Relaxed structures from a DFT study of C on B's site in BN (F-43m)

They can include metastable forms, forms that only their symmetry keeps from distorting, and reference structures, such as a clean host or a free molecule. Many lattices were held, and may come from another functional. Learned potentials proposed many of the starting structures, and made any amorphous part.

A supercell with the defect (107 B, 1 C and 108 N atoms, charge -1), relaxed in r2SCAN:
216
Lattice="0 10.8294 0 -10.8294 0 0 0 0 10.8294" pbc="T T T"
B -5.413 1.804 0
B -9.024 5.418 0.002
B -1.804 5.413 0
B -10.821 7.219 0.006
B -5.418 9.024 0.002
B -7.219 10.821 0.007
B -9.296 9.296 0.266
C -10.433 10.433 0.339
N -9.898 0.86 0.93
N -6.315 0.904 0.906
N -2.703 0.902 0.896
N -8.13 2.694 0.905
N -4.512 2.708 0.901
N -0.902 2.702 0.896
N -9.927 4.509 0.905
N -6.318 4.508 0.902
N -2.708 4.512 0.901
N -8.121 6.314 0.903
N -4.508 6.318 0.902
N -0.904 6.315 0.906
N -6.314 8.121 0.903
N -2.695 8.13 0.905
N -4.509 9.927 0.905
N -0.86 9.898 0.93
N -9.959 8.095 0.955
N -8.095 9.959 0.955
B -1.792 0.016 1.79
B -7.215 1.805 1.81
B -3.604 1.803 1.796
B -0.015 1.792 1.79
B -9.027 3.605 1.802
B -5.414 3.609 1.802
B -1.803 3.604 1.796
B -10.828 5.411 1.806
B -7.221 5.416 1.799
B -3.609 5.414 1.802
B -9.019 7.213 1.805
B -5.415 7.221 1.799
B -1.805 7.215 1.81
B -7.213 9.02 1.805
B -3.605 9.027 1.802
B -5.411 10.828 1.806
B -8.977 0.013 1.877
B -0.013 8.977 1.877
N -8.102 0.915 2.748
N -4.509 0.903 2.707
N -0.9 0.9 2.706
N -9.927 2.695 2.7
N -6.315 2.708 2.708
N -2.706 2.706 2.704
N -8.122 4.508 2.707
N -4.512 4.512 2.705
N -0.903 4.509 2.707
N -9.926 6.309 2.716
N -6.315 6.315 2.707
N -2.708 6.315 2.708
N -8.118 8.118 2.714
N -4.508 8.122 2.707
N -0.915 8.103 2.747
N -6.309 9.926 2.716
N -2.695 9.927 2.7
N -9.919 9.919 2.756
B -7.206 -0.001 3.627
B -3.605 0.001 3.606
B -9.022 1.809 3.622
B -5.412 1.805 3.609
B -1.805 1.805 3.608
B -7.22 3.61 3.609
B -3.609 3.61 3.606
B -0.001 3.605 3.606
B -9.024 5.41 3.611
B -5.414 5.415 3.607
B -1.804 5.412 3.609
B -10.828 7.206 3.627
B -7.217 7.218 3.611
B -3.61 7.22 3.609
B -9.018 9.018 3.631
B -5.41 9.024 3.611
B -1.809 9.022 3.622
B -10.826 10.826 3.626
N -9.927 0.906 4.521
N -6.311 0.903 4.519
N -2.707 0.904 4.51
N -8.122 2.711 4.517
N -4.513 2.708 4.509
N -0.904 2.707 4.51
N -9.927 4.508 4.511
N -6.317 4.511 4.51
N -2.708 4.513 4.509
N -8.12 6.313 4.514
N -4.511 6.316 4.51
N -0.903 6.311 4.519
N -9.924 8.114 4.525
N -6.314 8.12 4.514
N -2.711 8.122 4.517
N -8.114 9.924 4.525
N -4.508 9.927 4.511
N -0.906 9.927 4.521
B -9.023 -0.001 5.422
B -5.413 0.001 5.417
B -1.807 0.002 5.419
B -7.22 1.805 5.419
B -3.612 1.807 5.412
B -0.002 1.808 5.419
B -9.025 3.61 5.417
B -5.416 3.61 5.413
B -1.807 3.613 5.412
B -7.219 5.413 5.415
B -3.61 5.416 5.413
B 0 5.413 5.417
B -9.022 7.216 5.423
B -5.413 7.219 5.415
B -1.804 7.22 5.419
B -7.216 9.022 5.423
B -3.61 9.025 5.417
B 0.001 9.024 5.422
N -8.122 0.903 6.32
N -4.519 0.904 6.311
N -0.908 0.907 6.315
N -9.929 2.712 6.315
N -6.319 2.707 6.316
N -2.714 2.714 6.308
N -8.122 4.509 6.315
N -4.514 4.514 6.313
N -0.904 4.519 6.311
N -9.926 6.314 6.32
N -6.314 6.314 6.314
N -2.707 6.319 6.316
N -8.119 8.119 6.321
N -4.509 8.122 6.315
N -0.903 8.122 6.32
N -9.928 9.928 6.317
N -6.315 9.926 6.32
N -2.713 9.929 6.315
B -3.616 0.007 7.218
B -0.005 0.005 7.222
B -9.034 1.807 7.222
B -5.418 1.805 7.219
B -1.814 1.814 7.218
B -7.222 3.609 7.22
B -3.613 3.613 7.216
B -0.007 3.616 7.218
B -9.021 5.413 7.223
B -5.415 5.415 7.218
B -1.805 5.418 7.219
B -10.824 7.223 7.227
B -7.216 7.216 7.224
B -3.609 7.222 7.22
B -9.025 9.025 7.227
B -5.413 9.021 7.223
B -1.807 9.034 7.222
B -7.223 10.824 7.227
N -9.935 0.913 8.112
N -6.32 0.901 8.124
N -2.735 0.911 8.097
N -8.125 2.707 8.123
N -4.521 2.712 8.116
N -0.911 2.734 8.097
N -9.928 4.513 8.124
N -6.317 4.509 8.119
N -2.712 4.521 8.116
N -8.119 6.302 8.11
N -4.509 6.317 8.119
N -0.901 6.32 8.124
N -9.925 8.128 8.125
N -6.303 8.119 8.11
N -2.707 8.124 8.123
N -8.128 9.925 8.125
N -4.513 9.928 8.124
N -0.913 9.935 8.111
B -9.036 0.016 9.008
B -1.794 0.049 9.035
B -7.223 1.803 9.024
B -3.614 1.812 9.017
B -0.049 1.794 9.035
B -9.031 3.605 9.028
B -5.417 3.611 9.022
B -1.812 3.614 9.017
B -10.825 5.418 9.03
B -7.217 5.415 9.023
B -3.611 5.417 9.022
B -8.993 7.237 9.046
B -5.414 7.218 9.023
B -1.803 7.223 9.024
B -7.237 8.993 9.047
B -3.605 9.032 9.028
B -0.015 9.036 9.008
B -5.418 10.825 9.03
N -0.991 0.991 9.842
N -8.128 0.897 9.926
N -4.514 0.903 9.927
N -9.934 2.701 9.93
N -6.32 2.705 9.927
N -2.733 2.733 9.919
N -8.123 4.509 9.928
N -4.515 4.515 9.925
N -0.903 4.513 9.927
N -9.924 6.319 9.933
N -6.301 6.301 9.925
N -2.705 6.32 9.927
N -8.065 8.065 9.883
N -4.509 8.123 9.928
N -0.898 8.128 9.926
N -9.946 9.946 9.861
N -6.32 9.924 9.934
N -2.702 9.934 9.929
B -3.602 0.001 10.828
B -9.034 1.792 10.816
B -1.794 1.794 10.778
B -7.223 3.607 10.828
B -3.613 3.614 10.82
B -0.001 3.603 10.828
B -5.414 5.414 10.822
B -7.232 7.232 10.801
B -3.606 7.223 10.828
B -1.791 9.035 10.815
